Relaxed structures from a DFT study of one Ru atom on free-standing monolayer 1H-MoS2 with two S vacancies, one in each face and as close as they can be, at 2% biaxial tension

They can include metastable forms and reference structures, such as a clean host or a free molecule. Learned potentials proposed many of the starting structures, and made any amorphous part.

A slab (Mo27RuS52), relaxed in r2SCAN+rVV10:
80
Lattice="14.5613 8.407 0 -14.5613 8.407 0 0 0 17" pbc="T T F"
S -1.562 2.734 6.802
S 1.597 2.73 6.816
S -4.827 2.786 6.815
S -9.7 5.599 6.818
S -6.454 5.595 6.819
S -3.21 5.578 6.819
S 0.017 5.572 6.827
S 3.246 5.577 6.821
S 6.491 5.594 6.823
S -11.374 8.387 6.802
S -8.089 8.4 6.82
S -4.836 8.397 6.823
S -1.6 8.394 6.823
S 1.635 8.392 6.823
S 4.871 8.395 6.823
S 8.125 8.396 6.819
S 11.412 8.391 6.802
S -9.699 11.193 6.819
S -6.451 11.201 6.823
S -3.208 11.213 6.821
S 0.018 11.209 6.819
S 3.242 11.211 6.82
S 6.489 11.197 6.819
S -4.817 14.012 6.827
S -1.566 14.065 6.816
S 1.61 14.063 6.802
Mo -1.538 0.887 8.338
Mo -12.991 9.274 8.339
Mo 0.034 15.019 8.339
Mo -6.45 3.723 8.353
Mo -3.205 3.7 8.35
Mo 0.013 3.682 8.357
Mo 3.241 3.7 8.353
Mo -11.332 6.541 8.355
Mo -8.08 6.53 8.353
Mo -4.831 6.521 8.355
Mo -1.599 6.517 8.357
Mo 1.633 6.516 8.357
Mo 4.867 6.521 8.357
Mo 8.117 6.532 8.357
Mo -9.72 9.329 8.351
Mo -6.461 9.33 8.357
Mo -3.215 9.337 8.357
Mo 0.018 9.334 8.357
Mo 3.25 9.336 8.357
Mo 6.498 9.328 8.355
Mo 9.753 9.331 8.35
Mo -8.075 12.13 8.357
Mo -4.827 12.14 8.357
Mo 4.866 12.138 8.353
Mo -1.585 12.156 8.353
Mo 1.621 12.159 8.351
Mo -3.183 14.96 8.357
S -1.573 2.704 9.892
S 1.603 2.701 9.887
S -4.827 2.786 9.884
S -9.701 5.6 9.886
S -6.455 5.593 9.888
S -3.212 5.573 9.889
S 0.016 5.571 9.888
S 3.246 5.572 9.891
S 6.492 5.594 9.891
S -11.401 8.398 9.891
S -8.094 8.398 9.887
S -4.836 8.395 9.889
S -1.6 8.394 9.891
S 1.635 8.393 9.891
S 4.872 8.396 9.889
S 8.128 8.401 9.889
S 11.433 8.416 9.892
S -9.7 11.189 9.887
S -6.452 11.2 9.891
S -3.204 11.215 9.891
S 0.02 11.211 9.887
S 3.241 11.216 9.887
S 6.489 11.199 9.888
S -4.817 14.013 9.888
S -1.538 14.074 9.887
S 1.587 14.08 9.891
Ru -14.526 8.386 10.198

A slab (Mo27RuS52, net moment 4 μB), relaxed in r2SCAN+rVV10:
80
Lattice="14.5613 8.407 0 -14.5613 8.407 0 0 0 17" pbc="T T F"
S -1.581 2.743 6.813
S 1.578 2.741 6.815
S -4.846 2.798 6.82
S 4.843 2.799 6.82
S -9.721 5.614 6.825
S -6.472 5.606 6.824
S -3.228 5.59 6.823
S -0.001 5.581 6.833
S 3.226 5.59 6.824
S 6.47 5.606 6.824
S 9.719 5.615 6.824
S -11.392 8.4 6.8
S -8.107 8.41 6.822
S -4.854 8.408 6.826
S -1.618 8.404 6.827
S 1.615 8.404 6.828
S 4.851 8.408 6.827
S 8.106 8.41 6.823
S 11.391 8.4 6.801
S -6.471 11.211 6.824
S -3.226 11.223 6.824
S -0.001 11.221 6.823
S 3.223 11.224 6.824
S 6.468 11.211 6.824
S -1.591 14.075 6.814
S 1.587 14.077 6.815
Mo -13.001 9.289 8.342
Mo 13.001 9.292 8.342
Mo -0.003 15.034 8.344
Mo -6.469 3.735 8.358
Mo -3.225 3.713 8.355
Mo -0.002 3.69 8.362
Mo 3.222 3.712 8.356
Mo 6.467 3.735 8.358
Mo -8.098 6.542 8.357
Mo -4.849 6.533 8.359
Mo -1.617 6.527 8.362
Mo 1.615 6.527 8.362
Mo 4.847 6.533 8.36
Mo 8.096 6.543 8.358
Mo -11.352 6.561 8.359
Mo 11.351 6.56 8.359
Mo -9.738 9.342 8.353
Mo -6.48 9.341 8.359
Mo -3.233 9.348 8.361
Mo -0.001 9.346 8.361
Mo 3.231 9.349 8.361
Mo 6.478 9.341 8.359
Mo 9.736 9.342 8.354
Mo -4.848 12.151 8.358
Mo -1.605 12.17 8.355
Mo 1.602 12.17 8.355
Mo 4.845 12.151 8.358
S -1.594 2.713 9.893
S 1.591 2.711 9.893
S 4.844 2.796 9.888
S -9.722 5.615 9.891
S -6.474 5.606 9.893
S -3.231 5.585 9.893
S -0.001 5.579 9.892
S 3.228 5.584 9.894
S 6.472 5.606 9.893
S 9.719 5.615 9.89
S -11.414 8.418 9.897
S -8.111 8.411 9.891
S -4.855 8.408 9.892
S -1.619 8.405 9.896
S 1.616 8.405 9.896
S 4.853 8.408 9.893
S 8.11 8.411 9.891
S 11.415 8.418 9.897
S -6.472 11.212 9.893
S -3.224 11.228 9.892
S -0.001 11.225 9.891
S 3.221 11.228 9.893
S 6.469 11.212 9.893
S 9.715 11.203 9.888
S -1.567 14.09 9.892
S 1.563 14.091 9.892
Ru -0.001 16.795 10.2
